Relaxed structures: amorphous SiO2/HfO2 with an oxide layer of 50% Eu and 50% Ta

Each slab has the added oxide between SiO2 below and HfO2 above. Learned potentials melted, quenched and relaxed it. DFT then relaxed only its middle, for up to 12 steps.

A slab (Eu4Hf24O112Si24Ta4), relaxed in r2SCAN:
168
Lattice="10.5 0 0 0 10.5 0 0 0 30" pbc="T T F"
O 0.204 5.249 5.446
O 2.096 7.242 5.579
O 9.776 2.42 5.701
O 7.091 1.838 5.846
O 10 7.893 5.801
O 7.37 8.236 5.784
O 4.869 7.239 5.915
O 8.949 10.359 5.91
Si 0.604 6.722 6.066
Si 8.625 1.405 6.332
Si 10.411 3.842 6.283
Si 3.409 7.758 6.424
Si 8.78 8.806 6.383
O 3.461 9.398 6.448
O 4.255 3.054 6.451
Si 6.324 7.329 6.637
Si 5.748 2.313 6.734
O 7.015 5.874 6.826
O 1.421 3.504 6.866
O 9.135 4.276 7.195
O 5.224 0.851 7.255
O 2.651 1.291 7.442
Si 2.862 2.906 7.372
Si 3.783 0.12 7.479
O 6.499 3.457 7.606
Si 7.624 4.631 7.65
O 0.657 6.54 7.684
O 3.221 7.095 7.902
O 8.755 1.414 7.976
O 8.639 8.682 8.031
O 6.136 8.044 8.1
Si 1.826 6.92 8.725
O 3.176 3.6 8.831
O 3.758 9.966 8.94
Si 7.291 8.768 8.99
O 7.843 4.937 9.213
O 7.026 10.352 9.238
Si 8.155 1.056 9.456
O 1.671 8.36 9.497
O 1.981 5.784 9.825
Si 2.507 9.674 9.974
O 1.439 0.401 10.13
Si 2.477 4.271 10.108
O 7.667 2.457 10.186
O 9.299 0.302 10.336
O 7.291 7.772 10.312
O 1.21 3.393 10.485
Si 8.003 4.053 10.554
Si 0.157 0.519 11.174
O 9.393 4.102 11.33
O 3.572 4.322 11.284
O 4.966 6.595 11.251
O 7.097 5.093 11.433
Si 6.651 6.665 11.359
O 3.078 9.502 11.554
Si 0.29 3.444 11.837
O 10.482 1.856 12.035
Si 4.158 5.481 12.224
O 0.576 9.876 12.296
O 6.742 7.246 12.845
Si 2.109 10.063 12.806
O 0.967 4.201 13.037
O 5.278 4.782 13.196
O 3.202 6.313 13.198
Eu 4.783 8.319 13.163
O 2.426 1.07 13.273
O 5.967 10.1 13.39
O 5.761 2.211 13.719
O 2.543 9.05 14.051
Si 5.233 3.61 14.337
Si 5.757 0.753 14.442
O 8.647 7.492 14.593
O 3.604 3.423 14.652
Eu 1.866 5.117 14.871
Eu 6.927 6.13 14.868
O 4.214 0.553 15.119
Ta 2.55 1.827 15.105
O 9.28 10.45 15.076
O 5.269 7.572 15.211
O 1.005 2.735 15.503
O 6.109 4.168 15.517
O 1.413 0.264 15.647
O 10.243 5.166 15.627
Si 1.993 9.264 15.61
Ta 9.371 8.729 15.67
O 0.743 8.275 15.803
O 6.465 0.754 15.911
O 2.755 6.733 16.485
Eu 9.999 1.34 16.687
O 3.105 9.358 16.814
O 8.002 5.876 17.034
Hf 4.487 7.674 17.031
Hf 4.887 0.395 17.133
O 3.252 1.827 17.064
O 8.492 3.016 17.11
O 2.241 4.404 17.216
Ta 9.464 4.705 17.19
O 8.584 8.895 17.337
O 5.768 9.158 17.723
O 5.373 6.284 17.933
Hf 2.063 6.142 18.295
O 0.25 3.116 18.393
O 0.977 0.451 18.498
Hf 2.329 2.941 18.532
O 0.087 5.627 18.475
O 8.695 0.813 18.64
O 6.141 1.114 18.594
O 0.756 8.028 18.648
O 6.071 3.979 18.743
Hf 6.99 5.906 18.917
O 3.233 7.768 18.905
Hf 7.587 2.622 19.009
Ta 2.139 9.392 19.031
Hf 7.565 9.56 18.971
O 3.757 10.428 19.124
O 8.517 4.54 19.314
O 3.001 4.786 19.545
O 8.153 7.488 19.521
O 3.812 2.425 19.896
Hf 10.204 0.877 20.179
Hf 10.304 4.133 20.237
Hf 10.022 7.711 20.214
Hf 5.062 0.847 20.34
Hf 4.827 4.187 20.294
O 9.248 9.582 20.315
O 9.008 2.462 20.511
O 6.374 9.791 20.614
O 1.09 2.521 20.666
O 6.118 5.768 20.711
O 1.331 9.552 20.719
O 6.249 2.507 20.778
O 0.628 6.014 20.784
O 5.033 0.752 22.374
O 10.284 0.753 22.373
O 5.033 4.252 22.376
O 10.284 4.251 22.37
O 5.033 7.751 22.372
O 10.283 7.757 22.372
O 7.562 0.749 22.573
O 2.312 0.756 22.567
O 7.56 4.248 22.569
O 2.312 4.255 22.569
O 2.311 7.757 22.564
O 7.561 7.753 22.571
Hf 1.198 2.505 22.855
Hf 6.446 2.499 22.859
Hf 1.197 6.007 22.853
Hf 6.447 6.001 22.858
Hf 1.194 9.506 22.853
Hf 6.447 9.502 22.858
Hf 3.781 0.753 23.959
Hf 9.034 0.751 23.961
Hf 3.783 4.254 23.96
Hf 9.034 4.25 23.956
Hf 3.781 7.755 23.956
Hf 9.034 7.754 23.959
O 5.078 2.502 24.332
O 10.329 2.505 24.329
O 5.08 6.006 24.332
O 10.33 6.006 24.326
O 5.072 9.502 24.326
O 10.325 9.506 24.328
O 2.636 2.506 24.384
O 7.887 2.502 24.386
O 2.637 6.006 24.38
O 7.889 6 24.381
O 2.63 9.506 24.383
O 7.882 9.502 24.391

A slab (Eu4Hf24O112Si24Ta4), relaxed in r2SCAN:
168
Lattice="10.5 0 0 0 10.5 0 0 0 30" pbc="T T F"
O 7.592 0.254 5.495
O 5.003 0.852 5.485
O 8.409 8.034 5.5
O 10.147 10.115 5.721
O 2.281 0.068 5.771
O 4.732 4.597 5.934
O 7.334 5.437 5.872
O 6.743 2.852 6.04
Si 8.635 9.6 6.022
Si 6.46 1.243 6.155
O 3.147 2.494 6.238
O 2.041 4.934 6.208
Si 3.574 0.929 6.283
O 9.927 5.965 6.305
Si 8.407 6.592 6.33
Si 6.264 4.363 6.49
Si 3.355 4.049 6.623
Si 0.918 10.482 6.669
Si 0.693 5.272 7.076
O 0.814 1.424 7.391
O 8.428 9.501 7.631
O 6.341 0.931 7.747
O 0.218 3.897 7.741
O 3.861 0.274 7.759
O 7.872 6.981 7.822
O 5.873 8.886 7.938
O 0.94 9.397 7.873
O 6.105 4.55 8.121
O 3.555 4.084 8.249
O 1.153 6.205 8.303
Si 7.405 8.448 8.327
Si 5.293 10.36 8.4
Si 0.314 2.493 8.482
O 9.287 2.164 8.875
Si 4.897 4.13 9.162
Si 0.765 9.55 9.493
O 1.311 2.387 9.776
Si 0.891 6.455 9.878
O 7.401 8.609 9.973
O 5.279 10.22 10.021
O 9.953 10.385 9.974
O 5.268 2.875 10.075
O 4.705 5.462 10.073
Si 8.999 1.213 10.164
O 0.903 8.086 10.158
O 1.96 10.351 10.239
O 10.037 5.868 10.435
O 7.546 0.663 10.504
O 2.162 5.989 10.832
Si 6.674 9.841 10.807
Si 1.922 1.341 10.888
O 3.446 1.545 11.283
Si 3.691 5.552 11.332
O 9.303 2.246 11.357
Si 4.529 2.679 11.517
O 3.691 4.018 11.895
O 1.071 1.475 12.266
O 4.079 6.66 12.388
O 6.46 9.576 12.396
O 5.615 2.213 12.62
Eu 9.675 5.708 12.574
Si 10.245 2.366 12.657
Eu 2.42 8.039 12.658
O 0.085 3.863 13.023
O 0.346 7.51 13.309
O 2.824 10.072 13.314
O 9.403 1.615 13.823
O 8.52 9.411 14.034
Si 6.912 9.602 13.989
O 8.697 6.634 14.312
O 4.87 4.083 14.425
Ta 5.467 2.387 14.524
O 0.374 9.981 14.684
O 6.53 0.485 14.791
O 2.833 7.391 14.777
Ta 9.701 8.08 14.809
Ta 2.361 0.404 14.87
O 6.313 8.381 14.875
O 3.846 1.589 15.041
Si 10.113 0.893 15.075
O 1.01 1.718 15.374
O 6.877 2.821 15.798
Eu 4.014 5.591 15.759
O 6.697 5.993 15.9
O 1.912 4.71 16.041
Si 2.192 8.01 16.133
Si 6.814 7.589 16.25
O 0.585 7.748 16.18
O 2.578 9.613 16.185
O 9.149 0.805 16.348
O 8.405 7.993 16.616
O 9.427 4.394 16.685
Hf 7.093 1.019 16.929
Hf 7.417 4.51 17.03
O 3.007 7.284 17.316
O 5.264 0.857 17.44
Ta 0.701 4.5 17.411
O 5.242 4.454 17.385
O 5.708 7.916 17.377
O 7.739 2.543 18.282
O 0.745 2.813 18.313
O 7.775 10.238 18.401
O 7.82 5.866 18.512
O 0.121 6.066 18.487
Eu 9.811 0.983 18.615
O 2.386 5.116 18.627
O 0.012 9.354 18.666
Hf 9.476 7.653 18.769
Hf 4.218 7.935 18.826
O 2.926 9.663 18.817
O 3.439 2.511 18.954
Hf 4.23 4.368 19.09
Hf 4.296 0.664 19.203
O 5.083 6.313 19.621
O 5.32 9.311 19.733
O 5.912 4.036 20.164
Hf 1.514 9.416 20.238
Hf 7.119 9.87 20.244
O 0.76 0.855 20.26
O 5.965 1.139 20.27
Hf 1.801 2.62 20.291
Hf 7.322 2.647 20.325
Hf 1.465 5.894 20.331
Hf 6.955 5.857 20.29
O 8.019 7.877 20.329
O 0.304 7.656 20.424
O 0.589 4.198 20.616
O 2.926 7.737 20.561
O 8.491 0.912 20.712
O 8.299 4.378 20.811
O 3.154 0.848 20.86
O 3.137 4.367 20.857
O 1.946 2.591 22.393
O 7.194 2.594 22.404
O 1.943 6.095 22.398
O 7.19 6.096 22.41
O 1.941 9.586 22.393
O 7.189 9.589 22.406
O 4.474 2.59 22.594
O 9.722 2.592 22.599
O 4.473 6.09 22.591
O 9.719 6.092 22.598
O 4.47 9.588 22.599
O 9.717 9.587 22.602
Hf 3.361 0.838 22.877
Hf 8.609 0.839 22.888
Hf 3.359 4.339 22.876
Hf 8.607 4.34 22.891
Hf 3.356 7.838 22.879
Hf 8.603 7.84 22.893
Hf 0.699 2.588 23.982
Hf 5.944 2.588 23.988
Hf 0.694 6.088 23.984
Hf 5.939 6.089 23.991
Hf 0.697 9.586 23.983
Hf 5.943 9.588 23.991
O 1.992 0.836 24.347
O 4.797 0.84 24.41
O 7.239 0.841 24.359
O 10.052 0.84 24.411
O 1.992 4.335 24.35
O 4.796 4.342 24.408
O 7.239 4.337 24.365
O 10.051 4.342 24.413
O 1.992 7.841 24.357
O 4.795 7.836 24.41
O 7.239 7.844 24.371
O 10.05 7.836 24.415

A slab (Eu4Hf24O112Si24Ta4), relaxed in r2SCAN:
168
Lattice="10.5 0 0 0 10.5 0 0 0 30" pbc="T T F"
O 1.678 7.81 5.414
O 2.26 10.498 5.646
O 1.025 2.388 5.856
O 1.518 5.007 5.911
O 9.948 6.637 5.879
O 4.038 8.484 6.066
O 7.526 5.428 6.185
Si 1.042 6.544 6.195
Si 2.509 8.99 6.172
Si 2.102 1.363 6.521
O 3.497 2.172 6.511
O 5.216 6.1 6.546
O 5.747 3.474 6.586
Si 0.705 3.779 6.631
O 9.637 4.157 6.604
O 5.687 0.768 6.671
Si 9.001 5.64 6.733
Si 6.244 4.941 7.032
Si 4.978 2.168 7.126
Si 4.938 7.596 7.074
O 6.199 8.6 7.346
O 2.074 9.091 7.724
O 1.365 6.654 7.794
Si 6.011 10.142 7.813
O 1.629 1.094 8.07
O 0.963 3.523 8.233
O 8.922 6.267 8.225
O 4.189 7.248 8.442
O 7.383 0.137 8.48
O 9.574 1.588 8.53
O 6.573 4.87 8.639
Si 1.471 7.997 8.72
O 4.911 2.234 8.769
O 4.709 10.22 8.838
Si 0.591 2.062 8.873
O 10.448 8.305 9.147
Si 8.236 1.189 9.349
O 7.462 2.584 9.54
Si 9.417 7.122 9.484
Si 4.616 0.994 9.806
Si 6.938 4.028 9.984
Si 3.831 7.284 10.005
O 2.292 7.769 10.07
O 8.156 7.764 10.325
O 0.771 2.074 10.495
O 10.258 6.116 10.465
O 3.244 0.863 10.615
O 3.996 5.846 10.67
O 8.662 0.621 10.832
O 8.128 4.758 10.794
O 4.71 8.368 10.807
O 5.774 0.88 10.924
O 5.714 3.941 11.029
O 3.127 3.453 11.201
Si 4.285 4.52 11.539
Si 9.347 5.422 11.592
Ta 2.158 1.908 11.776
Si 7.943 7.844 11.938
Si 8.541 0.34 12.426
Si 5.011 8.313 12.388
Si 5.63 0.782 12.543
O 6.46 7.577 12.496
O 10.119 4.485 12.635
O 8.834 6.652 12.576
O 8.48 9.21 12.616
O 1.715 0.297 12.836
O 7.181 0.98 13.048
O 5.131 9.799 12.983
O 4.323 4.81 13.134
O 4.705 1.909 13.167
O 3.911 7.445 13.162
O 9.758 0.815 13.375
O 1.823 2.818 13.437
O 7.773 3.946 13.742
Si 9.28 4.353 14.037
Si 0.634 0.233 14.053
Eu 5.86 3.287 14.53
Ta 3.576 6.161 14.568
O 0.404 9.249 14.713
O 10.098 3.298 14.991
O 2.152 4.987 14.971
O 9.4 5.612 15.133
Ta 1.792 3.077 15.306
O 1.214 1.038 15.396
O 5.144 5.461 15.459
Eu 9.17 7.965 15.515
O 2.923 7.561 15.583
O 3.484 2.715 15.987
O 6.324 1.863 16.218
O 8.19 9.814 16.186
Eu 1.787 9.181 16.535
O 7.438 4.432 16.562
Hf 9.418 4.2 16.768
O 0.905 3.412 17.097
Ta 6.134 5.73 17.134
O 0.297 7.621 17.127
Hf 7.729 0.901 17.162
O 7.693 6.991 17.179
O 4.795 7.165 17.352
O 9.125 2.38 17.505
Eu 4.516 2.176 17.977
O 2.314 0.243 18.248
O 5.347 4.278 18.161
Hf 0.703 1.828 18.418
O 9.842 0.21 18.493
O 6.224 0.658 18.543
O 9.627 5.397 18.557
O 2.567 5.596 18.76
Hf 0.846 6.722 18.886
O 2.521 2.671 18.97
Hf 4.1 7.029 19.142
Hf 8.145 7.079 19.148
O 2.269 8.162 19.148
O 6.234 6.277 19.167
O 7.574 8.854 19.669
O 9.956 7.933 19.774
O 4.589 8.781 19.925
O 0.268 2.914 19.999
O 7.696 3.42 20.034
Hf 2.723 9.978 20.088
Hf 2.675 4.179 20.237
Hf 6.036 4.461 20.246
Hf 9.476 9.881 20.21
Hf 6.1 10.155 20.235
O 4.496 3.275 20.355
Hf 9.429 4.277 20.365
O 0.885 0.202 20.676
O 4.289 0.607 20.698
O 0.809 5.573 20.689
O 7.894 0.538 20.808
O 4.255 5.768 20.759
O 8.028 5.88 20.79
O 2.594 4.542 22.381
O 6.096 4.543 22.383
O 9.596 4.544 22.384
O 2.596 9.793 22.37
O 6.093 9.795 22.371
O 9.596 9.798 22.369
O 2.595 1.819 22.565
O 6.095 1.819 22.568
O 9.595 1.823 22.566
O 2.596 7.066 22.576
O 6.096 7.067 22.574
O 9.596 7.069 22.564
Hf 0.844 0.704 22.852
Hf 4.344 0.703 22.851
Hf 7.845 0.706 22.851
Hf 0.845 5.952 22.865
Hf 4.345 5.953 22.866
Hf 7.846 5.952 22.866
Hf 2.595 3.285 23.961
Hf 6.095 3.285 23.963
Hf 9.596 3.285 23.964
Hf 2.596 8.541 23.957
Hf 6.096 8.541 23.957
Hf 9.596 8.54 23.951
O 0.846 4.578 24.337
O 4.344 4.578 24.335
O 7.844 4.578 24.339
O 0.844 9.831 24.323
O 4.343 9.832 24.324
O 7.842 9.831 24.32
O 0.845 2.135 24.383
O 4.344 2.136 24.381
O 7.845 2.136 24.385
O 0.841 7.391 24.387
O 4.346 7.391 24.39
O 7.849 7.392 24.387

A slab (Eu4Hf24O112Si24Ta4), relaxed in r2SCAN:
168
Lattice="10.5 0 0 0 10.5 0 0 0 30" pbc="T T F"
O 0.426 2.668 5.492
O 3.056 2.138 5.614
O 5.72 2.302 5.557
O 8.345 2.953 5.644
O 6.562 4.777 6.122
Si 6.883 3.196 6.252
Si 4.426 1.811 6.405
Si 1.737 2.535 6.447
Si 9.728 3.36 6.352
O 4.343 6.039 6.447
O 10.031 4.957 6.477
O 3.531 8.483 6.525
O 1.696 6.511 6.625
O 4.562 0.267 6.781
Si 3.181 6.99 7.027
O 1.871 3.975 7.216
Si 5.746 5.693 7.171
Si 0.891 5.282 7.317
O 1.403 1.349 7.524
Si 4.098 9.515 7.648
O 6.633 6.939 7.659
O 4.299 2.592 7.828
O 6.863 2.815 7.847
O 9.836 2.84 7.907
O 9.449 0.381 8.381
Si 0.095 1.511 8.479
O 5.412 4.876 8.533
O 5.341 8.984 8.537
Si 5.512 3.273 8.647
O 3.284 7.019 8.661
O 7.892 8.933 8.709
O 2.936 9.624 8.799
O 0.522 5.616 8.856
Si 6.588 8.017 8.863
Si 8.487 10.204 9.503
O 7.132 0.506 9.889
O 0.549 1.857 9.978
O 5.443 2.874 10.169
Si 2.825 7.153 10.213
O 6.354 7.396 10.335
Si 0.261 5.955 10.395
O 1.192 7.331 10.433
Si 3.325 9.891 10.38
O 4.637 0.27 10.744
O 9.192 5.819 10.723
O 3.557 8.406 10.93
O 9.269 10.012 10.935
O 2.045 0.032 11.123
Si 6.194 0.306 11.201
O 3.262 5.904 11.16
Si 1.287 1.43 11.332
O 0.936 5.012 11.538
Si 6.053 3.148 11.629
O 7.063 4.389 11.586
O 2.398 2.515 11.76
Si 6.489 7.728 11.92
O 6.569 9.4 12.004
O 6.572 1.653 12.065
Si 8.325 5.363 12.062
Si 2.165 5.7 12.373
O 0.117 1.239 12.476
O 7.765 6.873 12.465
Si 9.624 10.346 12.514
O 4.82 3.426 12.62
Si 3.293 3.117 12.944
O 5.306 7.221 12.904
O 9.078 4.478 13.151
O 10.404 9.187 13.239
O 1.803 6.935 13.276
O 2.715 4.566 13.407
O 8.419 0.391 13.465
O 5.02 0.571 14.042
O 3.038 2.354 14.332
Eu 9.546 2.654 14.368
Si 5.394 7.08 14.534
Eu 1.116 8.287 14.718
Hf 6.838 0.112 14.763
O 6.662 6.055 15.034
O 6.049 8.546 15.026
O 4.033 6.506 15.154
Ta 3.717 0.87 15.42
O 2.543 9.975 15.406
O 0.675 4.094 15.454
O 7.712 1.747 15.626
O 10.06 6.933 15.741
Eu 3.077 4.545 15.827
O 5.254 3.737 15.95
O 8.584 4.116 15.916
O 10.469 1.249 16.084
O 8.13 9.847 16.232
Ta 6.726 4.686 16.448
O 5.295 0.529 16.511
Ta 10.144 5.253 16.503
Eu 7.405 7.879 16.747
O 2.847 2.003 16.844
O 1.63 5.924 17.148
Hf 8.73 0.984 17.203
O 5.726 6.199 17.317
O 8.338 5.915 17.417
Hf 1.198 1.218 17.737
O 10.022 2.344 18.21
O 6.163 9.096 18.299
O 10.388 10.229 18.289
Hf 5.25 0.39 18.483
O 6.654 4.149 18.48
O 10.384 4.877 18.534
O 7.111 1.323 18.564
O 3.393 4.595 18.569
O 3.277 10.351 18.556
O 1.651 8.083 18.817
O 8.614 8.101 18.872
Ta 1.726 6.136 19.029
Hf 5.155 5.715 19.115
Hf 8.752 6.103 19.319
O 1.631 2.22 19.598
O 3.592 6.926 19.647
O 4.896 2.003 19.781
Hf 10.329 8.944 19.842
O 6.76 6.728 19.908
Hf 6.884 2.86 20.042
Hf 10.231 3.197 20.016
O 0.033 6.849 19.973
Hf 3.144 8.966 19.959
Hf 3.303 3.234 20.095
Hf 6.972 8.717 20.096
O 8.667 2.131 20.435
O 1.657 4.709 20.538
O 5.112 9.703 20.5
O 5.09 4.404 20.64
O 8.579 4.58 20.578
O 1.507 9.842 20.648
O 8.592 9.772 20.641
O 3.321 3.336 22.223
O 6.828 3.334 22.227
O 10.319 3.336 22.227
O 3.32 8.588 22.217
O 6.824 8.583 22.218
O 10.318 8.587 22.216
O 3.322 0.614 22.412
O 6.821 0.611 22.408
O 10.318 0.614 22.41
O 3.318 5.86 22.42
O 6.821 5.86 22.419
O 10.316 5.861 22.418
Hf 1.566 4.747 22.709
Hf 5.069 4.748 22.71
Hf 8.569 4.743 22.713
Hf 1.568 10 22.697
Hf 5.07 9.997 22.7
Hf 8.569 9.993 22.696
Hf 3.321 2.083 23.805
Hf 6.822 2.076 23.806
Hf 10.318 2.079 23.806
Hf 3.317 7.336 23.803
Hf 6.819 7.333 23.805
Hf 10.317 7.335 23.802
O 1.569 0.932 24.225
O 5.074 0.932 24.228
O 8.568 0.927 24.226
O 1.571 3.373 24.18
O 5.068 3.374 24.18
O 8.57 3.371 24.188
O 1.566 6.186 24.233
O 5.069 6.188 24.232
O 8.567 6.184 24.236
O 1.566 8.627 24.169
O 5.065 8.628 24.175
O 8.569 8.626 24.174

A slab (Eu4Hf24O112Si24Ta4), relaxed in r2SCAN:
168
Lattice="10.5 0 0 0 10.5 0 0 0 30" pbc="T T F"
O 8.34 2.939 5.36
O 9.342 5.638 5.599
O 2.795 9.296 5.79
O 4.373 0.968 5.948
O 0.24 7.899 5.923
O 0.444 3.66 5.958
Si 9.357 4.074 6.046
O 2.63 5.498 6.064
O 7.881 7.636 6.32
O 5.598 9.187 6.37
O 5.832 3.13 6.488
Si 9.432 7.019 6.467
Si 4.148 9.952 6.495
O 2.979 3.093 6.564
Si 1.805 4.212 6.689
O 5.072 6.774 6.657
Si 1.552 8.604 6.662
Si 4.413 2.364 6.796
Si 7.42 2.819 6.768
Si 6.339 7.835 6.934
Si 3.541 6.37 7.112
O 8.438 3.956 7.444
O 2.469 7.542 7.527
O 0.802 9.751 7.526
O 7.462 1.465 7.701
O 9.897 6.681 8.007
O 1.189 4.68 8.146
O 3.784 10.035 8.088
O 4.423 2.023 8.384
O 3.766 5.393 8.387
O 6.7 7.83 8.512
Si 0.62 0.262 8.765
O 9.77 1.144 8.752
O 1.883 1.278 8.766
Si 3.447 0.871 8.949
Si 0.252 5.694 9.007
Si 8.202 1.289 9.156
O 5.936 4.316 9.612
Si 4.603 5.258 9.777
O 7.648 10.455 9.847
O 9.758 4.747 9.91
O 0.712 9.693 9.953
O 7.778 2.486 10.122
O 7.799 6.377 10.088
Si 6.6 7.421 10.057
O 1.047 6.485 10.203
O 5.154 6.708 10.306
O 3.637 0.543 10.533
Si 6.714 3.479 10.785
O 3.687 4.565 10.927
Si 8.719 5.419 10.943
O 6.948 8.48 11.254
Si 7.748 9.933 11.387
Si 0.451 9.658 11.534
O 5.552 2.891 11.734
O 7.708 4.414 11.706
O 9.348 9.723 11.665
Si 0.678 6.699 11.783
Si 3 0.738 12.037
O 9.544 6.378 11.981
O 1.412 0.329 12.112
Si 4.088 3.532 12.123
O 0.923 8.242 12.155
O 3.035 2.343 12.326
O 7.168 0.325 12.546
O 1.419 5.785 12.873
O 3.877 10.441 13.15
O 4.27 4.341 13.527
Eu 8.324 7.502 14.141
O 9.115 9.509 14.313
Si 0.914 5.607 14.445
O 6.611 2.823 14.599
O 6.883 5.64 14.644
Eu 7.55 0.799 14.657
O 0.686 4.015 14.656
O 10.044 6.415 14.707
O 1.841 9.916 14.772
Ta 5.65 4.301 14.852
Ta 3.767 10.029 15.065
O 9.962 1.762 15.212
O 2.095 6.162 15.418
O 5.794 9.869 15.36
Hf 0.03 10.183 15.543
Si 10.429 3.195 15.836
O 3.572 1.15 15.954
O 3.472 8.46 16.207
O 7.557 7.738 16.295
O 9.319 4.15 16.596
O 5.443 4.45 16.743
O 8.682 10.49 16.661
O 0.495 8.388 16.786
Eu 7.657 5.684 17.016
Ta 2.045 7.351 16.951
O 0.991 3.093 17.14
O 0.89 0.387 17.188
Hf 7.02 9.524 17.216
O 6.334 0.98 17.433
Hf 2.4 1.495 17.574
O 0.841 6.053 17.865
O 3.427 10.493 18.548
Hf 10.402 4.364 18.576
O 3.463 5.804 18.56
O 3.722 2.682 18.693
Eu 9.862 0.618 18.781
Hf 4.926 4.427 18.76
O 9.07 6.049 18.814
O 2.221 7.943 18.845
O 8.578 9.1 18.791
O 5.969 9.459 18.929
O 9.149 2.768 18.95
O 6.5 5.596 18.98
Hf 5.289 0.959 19.067
Hf 10.377 7.778 19.123
O 1.418 1.547 19.482
O 6.11 2.956 19.531
O 1.379 4.252 19.949
O 0.636 9.519 19.886
Hf 2.582 9.622 20.191
Ta 2.604 6.243 20.262
Hf 7.838 2.497 20.483
Hf 2.593 2.719 20.482
Hf 7.758 6.212 20.483
O 0.831 6.694 20.493
Hf 7.387 9.35 20.486
O 6.568 0.758 20.587
O 3.83 4.514 20.784
O 6.48 7.673 20.816
O 3.672 0.883 20.906
O 9.018 0.851 20.902
O 8.65 4.369 20.944
O 3.513 7.846 20.912
O 9.047 7.801 20.859
O 2.537 2.602 22.55
O 7.789 2.602 22.54
O 7.79 6.101 22.54
O 7.788 9.603 22.541
O 2.539 6.101 22.551
O 2.537 9.604 22.551
O 5.063 2.597 22.745
O 10.316 2.599 22.74
O 5.064 6.097 22.744
O 10.317 6.099 22.738
O 5.063 9.598 22.745
O 10.315 9.597 22.742
Hf 3.95 0.848 23.037
Hf 9.203 0.848 23.025
Hf 3.95 4.347 23.037
Hf 9.202 4.348 23.025
Hf 3.952 7.847 23.035
Hf 9.203 7.848 23.025
Hf 1.285 2.597 24.133
Hf 6.54 2.597 24.127
Hf 1.285 6.097 24.132
Hf 6.539 6.096 24.126
Hf 1.286 9.597 24.133
Hf 6.539 9.596 24.127
O 2.58 0.851 24.509
O 7.832 0.85 24.497
O 2.58 4.348 24.508
O 7.832 4.35 24.495
O 2.58 7.85 24.507
O 7.831 7.849 24.495
O 0.139 0.848 24.553
O 5.393 0.847 24.558
O 0.138 4.349 24.554
O 5.392 4.347 24.558
O 0.138 7.846 24.555
O 5.392 7.846 24.558
